Relaxed surfaces of MoOF4 (P4/n)

Miller indices refer to the conventional cell with roughly a = 6.4 Å, c = 4.1 Å. A slab's termination, or an adsorbate's site, needn't be the most stable one. Unless it was free, the lattice is the bulk crystal's, which may come from another functional.

A (110) slab (24 F, 6 Mo and 6 O atoms), relaxed in r2SCAN:
36
Lattice="4.1216 0 0 0 9.1483 0 0 0 26.9305" pbc="T T F"
F 1.05 3.759 7.304
F 3.072 8.333 7.304
F 3.065 1.598 8.082
F 1.056 6.173 8.082
Mo 1.444 4.568 8.901
O 3.121 4.572 8.895
O 1.001 9.146 8.895
Mo 2.678 9.142 8.901
F 1.056 2.969 9.723
F 3.066 7.543 9.723
F 3.072 0.817 10.499
F 1.05 5.391 10.499
F 3.07 3.756 11.864
F 1.052 8.33 11.864
F 1.052 1.601 12.648
F 3.07 6.175 12.648
Mo 1.443 0 13.465
O 3.119 0 13.465
O 1.003 4.574 13.465
Mo 2.678 4.574 13.465
F 3.07 2.973 14.283
F 1.052 7.547 14.283
F 1.052 0.818 15.066
F 3.07 5.392 15.066
F 1.05 3.757 16.431
F 3.072 8.332 16.431
F 3.066 1.605 17.207
F 1.056 6.179 17.207
O 1.001 0.002 18.035
Mo 2.678 0.006 18.029
Mo 1.444 4.58 18.029
O 3.121 4.576 18.035
F 1.056 2.976 18.849
F 3.065 7.55 18.849
F 3.072 0.815 19.627
F 1.05 5.389 19.627

A (210) slab (32 F, 8 Mo and 8 O atoms), relaxed in r2SCAN:
48
Lattice="4.1216 0 0 0 14.4647 0 0 0 28.2602" pbc="T T F"
F 1.048 1.87 7.321
F 3.073 6.233 8.735
F 1.051 3.918 8.814
Mo 1.439 2.138 9.095
O 3.117 2.139 9.086
F 1.05 0.367 9.368
F 3.067 8.281 10.232
F 1.049 10.612 10.187
O 1.002 6.506 10.502
Mo 2.679 6.501 10.506
F 3.067 4.724 10.785
F 1.048 2.424 10.87
F 3.071 0.443 11.652
F 1.053 12.639 11.712
Mo 1.442 10.855 11.961
O 3.119 10.86 11.957
F 1.053 9.075 12.216
F 3.072 6.78 12.282
F 3.073 2.496 13.149
F 1.049 4.788 13.055
O 1.005 0.721 13.429
Mo 2.681 0.721 13.429
F 1.049 11.111 13.741
F 3.072 13.409 13.704
F 3.072 9.14 14.519
F 1.049 6.841 14.557
Mo 1.441 5.065 14.831
O 3.117 5.065 14.831
F 1.049 3.29 15.111
F 3.072 0.998 15.205
F 3.068 11.175 16.044
F 1.049 13.471 15.978
O 1.003 9.391 16.303
Mo 2.68 9.395 16.299
F 3.069 7.612 16.548
F 1.05 5.343 16.608
F 3.073 3.362 17.39
F 1.055 1.062 17.475
Mo 1.443 13.75 17.755
O 3.119 13.745 17.759
F 1.055 11.97 18.028
F 3.073 9.639 18.074
F 3.071 5.419 18.893
O 1.004 3.647 19.174
Mo 2.682 3.648 19.166
F 3.07 1.868 19.446
F 1.049 14.018 19.525
F 3.074 3.916 20.939

A (120) slab (32 F, 8 Mo and 8 O atoms), relaxed in r2SCAN:
48
Lattice="4.1216 0 0 0 14.4647 0 0 0 27.2691" pbc="T T F"
F 1.053 8.168 7.313
F 1.052 10.708 7.323
Mo 1.443 9.432 8.583
O 3.121 9.439 8.579
F 3.067 6.341 8.734
F 3.073 3.804 8.751
F 1.052 8.162 9.857
F 1.053 10.703 9.859
O 1.002 5.076 10.008
Mo 2.679 5.074 10.014
F 1.054 1.984 10.181
F 1.049 13.913 10.201
F 3.067 3.812 11.295
F 3.072 6.355 11.275
Mo 1.442 0.719 11.463
O 3.119 0.721 11.457
F 3.073 12.109 11.642
F 3.073 9.568 11.659
F 1.049 2.003 12.721
F 1.054 13.926 12.748
O 1.006 10.847 12.923
Mo 2.681 10.847 12.922
F 1.048 5.23 13.085
F 1.049 7.774 13.068
F 3.073 9.584 14.202
F 3.073 12.128 14.184
Mo 1.44 6.511 14.347
O 3.116 6.51 14.346
F 3.073 0.89 14.548
F 3.067 3.432 14.521
F 1.048 5.248 15.628
F 1.048 7.79 15.61
O 1.002 2.172 15.812
Mo 2.679 2.174 15.806
F 1.049 11.003 15.994
F 1.055 13.546 15.974
F 3.067 0.909 17.088
F 3.073 3.445 17.068
Mo 1.443 12.284 17.255
O 3.12 12.282 17.261
F 3.068 6.655 17.41
F 3.07 9.196 17.412
F 1.055 11.017 18.535
F 1.049 13.553 18.519
O 1.001 7.919 18.69
Mo 2.679 7.926 18.686
F 3.07 6.65 19.946
F 3.069 9.19 19.956

A (100) slab (16 F, 4 Mo and 4 O atoms), relaxed in r2SCAN:
24
Lattice="4.1216 0 0 0 6.4688 0 0 0 27.7037" pbc="T T F"
F 1.059 5.408 7.316
F 1.06 3.145 8.468
Mo 1.449 4.85 9.021
O 3.127 4.855 9.015
F 1.058 0.095 9.573
F 3.072 2.169 10.533
F 1.057 4.303 10.734
F 3.073 6.376 11.693
O 1.004 1.617 12.244
Mo 2.679 1.617 12.244
F 3.072 3.328 12.794
F 1.051 5.403 13.749
F 3.071 1.066 13.955
F 1.05 3.14 14.91
Mo 1.442 4.851 15.46
O 3.118 4.851 15.46
F 1.049 0.093 16.011
F 3.065 2.166 16.97
F 1.049 4.3 17.171
F 3.064 6.374 18.131
O 0.995 1.614 18.688
Mo 2.673 1.619 18.683
F 3.062 3.324 19.235
F 3.063 1.061 20.387
